Relaxed point defects in MnFe2Ge3 (Cmmm)

Each is one defect in a periodic cell, named by the atoms that it adds and removes. Nearby atoms may have rearranged, and its site needn't be the most stable one. Unless it was free, the lattice is the bulk crystal's, which may come from another functional.

One Mn vacancy (Fe16Ge24Mn7, net moment 2.5 μB), relaxed in r2SCAN:
47
Lattice="4.9491 0 -8.2024 4.9491 0 8.2024 -4.9491 -8.7037 0" pbc="T T T"
Ge 0 -7.292 -6.211
Ge 2.465 -5.825 -6.158
Ge 2.485 -2.879 -6.158
Ge 4.949 -1.412 -6.211
Mn 4.949 0 -4.164
Fe -1.236 -6.528 -4.104
Fe 1.236 -6.528 -4.104
Ge 0 -4.352 -4.101
Mn 2.475 -4.352 -4.101
Fe 1.236 -2.175 -4.098
Fe 3.713 -2.175 -4.104
Ge 2.475 0 -4.101
Ge 0 -7.27 -2.059
Ge 4.949 -1.434 -2.059
Ge 2.485 -5.825 -2.044
Ge 2.465 -2.879 -2.044
Fe -3.712 -6.555 0
Fe 3.712 -6.555 0
Fe -1.249 -6.548 0
Fe 1.249 -6.548 0
Mn -2.475 -4.352 0
Ge 0 -4.351 0
Mn 2.475 -4.352 0
Ge 4.949 -4.352 0
Fe 3.7 -2.156 0
Fe 6.198 -2.156 0
Fe 1.237 -2.149 0
Fe 8.661 -2.149 0
Ge 2.393 0 0
Mn 4.949 0 0
Ge 7.505 0 0
Ge 2.485 -5.825 2.044
Ge 2.465 -2.879 2.044
Ge 0 -7.27 2.059
Ge 4.949 -1.434 2.059
Fe -1.236 -6.528 4.104
Fe 1.236 -6.528 4.104
Ge 0 -4.352 4.101
Mn 2.475 -4.352 4.101
Fe 1.236 -2.175 4.098
Fe 3.713 -2.175 4.104
Ge 2.475 0 4.101
Mn 4.949 0 4.164
Ge 0 -7.292 6.211
Ge 2.465 -5.825 6.158
Ge 2.485 -2.879 6.158
Ge 4.949 -1.412 6.211

One Fe vacancy (Fe15Ge24Mn8, net moment 1.6 μB), relaxed in r2SCAN:
47
Lattice="4.9491 0 -8.2024 4.9491 0 8.2024 -4.9491 -8.7037 0" pbc="T T T"
Ge 0.032 -7.213 -6.191
Ge 2.443 -5.843 -6.191
Ge 2.462 -2.915 -6.151
Ge 4.962 -1.436 -6.151
Mn -0.007 -8.702 -4.1
Ge 2.474 -8.702 -4.088
Fe -1.237 -6.528 -4.101
Fe 1.237 -6.528 -4.126
Ge 0 -4.354 -4.088
Mn 2.482 -4.354 -4.1
Fe 1.237 -2.176 -4.101
Fe 3.712 -2.176 -4.107
Ge -0.022 -7.244 -2.055
Ge 2.497 -5.812 -2.055
Ge 2.481 -2.893 -2.049
Ge 4.943 -1.459 -2.049
Mn -4.925 -8.686 0
Ge -2.482 -8.66 0
Ge 2.484 -8.696 0
Fe -1.242 -6.542 0
Fe 1.237 -6.528 0
Fe 3.717 -6.513 0
Ge -0.01 -4.36 0
Ge 4.957 -4.395 0
Mn 7.4 -4.369 0
Mn 2.478 -4.345 0
Fe -1.237 -2.176 0
Fe 1.242 -2.173 0
Fe 3.712 -2.176 0
Fe 6.182 -2.179 0
Mn 4.945 -0.006 0
Ge 2.481 -2.893 2.049
Ge 4.943 -1.459 2.049
Ge -0.022 -7.244 2.055
Ge 2.497 -5.812 2.055
Mn -0.007 -8.702 4.1
Ge 2.474 -8.702 4.088
Fe -1.237 -6.528 4.101
Fe 1.237 -6.528 4.126
Ge 0 -4.354 4.088
Mn 2.482 -4.354 4.1
Fe 1.237 -2.176 4.101
Fe 3.712 -2.176 4.107
Ge 0.032 -7.213 6.191
Ge 2.443 -5.843 6.191
Ge 2.462 -2.915 6.151
Ge 4.962 -1.436 6.151

One Ge vacancy (Fe16Ge23Mn8, net moment 1.6 μB), relaxed in r2SCAN:
47
Lattice="4.9491 0 -8.2024 4.9491 0 8.2024 -4.9491 -8.7037 0" pbc="T T T"
Ge 0.074 -7.262 -6.163
Ge 2.475 -5.87 -6.158
Ge 2.475 -2.873 -6.158
Ge 5.023 -1.442 -6.163
Fe 1.236 -6.528 -4.073
Fe 3.713 -6.528 -4.073
Ge 0 -4.352 -4.101
Mn 2.475 -4.352 -4.101
Fe 3.713 -2.176 -4.13
Fe 6.185 -2.176 -4.073
Mn 4.949 0 -4.101
Ge 7.424 0 -4.072
Ge -0.074 -7.262 -2.039
Ge 2.475 -5.831 -2.044
Ge 2.475 -2.834 -2.044
Ge 4.875 -1.442 -2.039
Fe -1.241 -6.476 0
Fe 1.242 -6.544 0
Fe 3.707 -6.544 0
Fe 6.19 -6.476 0
Ge 0 -4.352 0
Mn 2.475 -4.393 0
Ge 4.949 -4.352 0
Mn 7.424 -4.311 0
Fe 1.241 -2.228 0
Fe 3.708 -2.228 0
Fe 6.191 -2.16 0
Fe 8.656 -2.16 0
Mn 0.061 0 0
Mn 4.888 0 0
Ge 7.424 0 0
Ge -0.074 -7.262 2.039
Ge 2.475 -5.831 2.044
Ge 2.475 -2.834 2.044
Ge 4.875 -1.442 2.039
Fe 1.236 -6.528 4.073
Fe 3.713 -6.528 4.073
Ge 0 -4.352 4.101
Mn 2.475 -4.352 4.101
Fe 3.713 -2.176 4.13
Fe 6.185 -2.176 4.073
Mn 4.949 0 4.101
Ge 7.424 0 4.072
Ge 0.074 -7.262 6.163
Ge 2.475 -5.87 6.158
Ge 2.475 -2.873 6.158
Ge 5.023 -1.442 6.163
